Relaxed crystal structures

HgS (P3121), relaxed in r2SCAN+D4:
{"group": "P3_121", "cell": {"a": 4.2, "c": 9.573}, "sites": [["Hg", "3a", 0.7327, 0, "1/3"], ["S", "3b", 0.4838, 0, "5/6"]]}

Hg2NI (P63/mmc), relaxed in r2SCAN+D4:
{"group": "P6_3/mmc", "cell": {"a": 6.775, "c": 11.386}, "sites": [["Hg", "2c", "1/3", "2/3", 0.25], ["Hg", "6g", 0.5, 0, 0], ["N", "4f", "1/3", "2/3", 0.069], ["I", "2d", "1/3", "2/3", 0.75], ["I", "2a", 0, 0, 0]]}

HgHfN2 (R-3m), relaxed in r2SCAN+D4:
{"group": "R-3m", "cell": {"a": 3.331, "c": 18.584}, "sites": [["Hg", "3a", 0, 0, 0], ["Hf", "3b", 0, 0, 0.5], ["N", "6c", 0, 0, 0.1092]]}

Hg3N2 (R-3m), relaxed in r2SCAN+D4:
{"group": "R-3m", "cell": {"a": 6.58, "c": 8.817}, "sites": [["Hg", "9e", 0.5, 0, 0], ["N", "6c", 0, 0, 0.2458]]}

Hg3F2 (I4/mmm), relaxed in r2SCAN+D4:
{"group": "I4/mmm", "cell": {"a": 3.626, "c": 16.35}, "sites": [["Hg", "2a", 0, 0, 0], ["Hg", "4e", 0, 0, 0.1588], ["F", "4e", 0, 0, 0.2921]]}

Hg2AuS2F (P21), relaxed in r2SCAN+D4:
{"group": "P2_1", "cell": {"a": 4.485, "b": 7.194, "c": 8.474, "beta": 108.16}, "sites": [["Hg", "2a", 0.3142, 0, -0.0243], ["Hg", "2a", 0.2525, 0.2478, 0.3241], ["Au", "2a", 0.2413, 0.7459, 0.3136], ["S", "2a", 0.5477, 0.9893, 0.2756], ["S", "2a", 0.0912, 0.0024, 0.6746], ["F", "2a", 0.1853, 0.3337, 0.0265]]}

Hg2AuTe2F (P21), relaxed in r2SCAN+D4:
{"group": "P2_1", "cell": {"a": 4.826, "b": 7.771, "c": 8.377, "beta": 96.68}, "sites": [["Hg", "2a", 0.2684, 0, 0.9124], ["Hg", "2a", 0.3218, 0.2299, 0.2976], ["Au", "2a", 0.3471, 0.735, 0.2938], ["Te", "2a", 0.6339, 0.9817, 0.1836], ["Te", "2a", -0.0191, -0.0014, 0.6126], ["F", "2a", 0.0554, 0.2563, 0.0242]]}

Hg2AuTe2F (Pm), relaxed in r2SCAN+D4:
{"group": "Pm", "cell": {"a": 5.024, "b": 7.844, "c": 7.861, "beta": 92.83}, "sites": [["Hg", "1a", 0.268, 0, 0.912], ["Hg", "1b", 0.7476, 0.5, 0.12], ["Hg", "2c", 0.305, 0.2434, 0.3252], ["Au", "2c", 0.6444, 0.2512, 0.7283], ["Te", "1a", 0.6147, 0, 0.1946], ["Te", "1b", 0.0013, 0.5, 0.4425], ["Te", "1a", 0.9396, 0, 0.6288], ["Te", "1b", 0.379, 0.5, 0.8583], ["F", "2c", 0.0114, 0.241, 0.0672]]}

HgAuSF (P21/c), relaxed in r2SCAN+D4:
{"group": "P2_1/c", "cell": {"a": 10.68, "b": 4.243, "c": 7.354, "beta": 98.88}, "sites": [["Au", "4e", 0.1443, 0.2508, 0.0322], ["S", "4e", 0.1447, 0.579, 0.2826], ["Hg", "4e", 0.3616, 0.6726, 0.336], ["F", "4e", 0.5542, 0.7448, 0.3867]]}

Hg2AuTe2F (P-1), relaxed in r2SCAN+D4:
{"group": "P-1", "cell": {"a": 4.822, "b": 7.823, "c": 8.264, "alpha": 90.79, "beta": 95.47, "gamma": 90.74}, "sites": [["Hg", "2i", 0.2853, 0.2217, 0.9045], ["Hg", "2i", 0.2882, 0.4935, 0.2676], ["Au", "2i", 0.3513, 0.9999, 0.3149], ["Te", "2i", 0.0122, 0.7556, 0.3911], ["Te", "2i", 0.3733, 0.7567, 0.8156], ["F", "1a", 0, 0, 0], ["F", "1c", 0, 0.5, 0]]}

Hg2AuS2F (C2), relaxed in r2SCAN+D4:
{"group": "C2", "cell": {"a": 16.397, "b": 7.158, "c": 4.51, "beta": 89.86}, "sites": [["Hg", "4c", 0.2475, 0, 0.3357], ["Hg", "4c", 0.4022, 0.2533, 0.0265], ["Au", "4c", 0.408, 0.7496, 0.019], ["S", "4c", 0.3958, 0.9929, 0.3558], ["S", "4c", 0.099, 0.0055, 0.3198], ["F", "4c", 0.2625, 0.3381, 0.1675]]}

HgAuSF (C2/c), relaxed in r2SCAN+D4:
{"group": "C2/c", "cell": {"a": 21.718, "b": 4.323, "c": 7.244, "beta": 101.61}, "sites": [["Au", "8f", 0.0715, 0.0014, 0.2932], ["S", "8f", 0.0731, 0.3325, 0.0437], ["Hg", "8f", 0.1811, 0.4069, 0.1002], ["F", "8f", 0.2767, 0.4763, 0.1452]]}
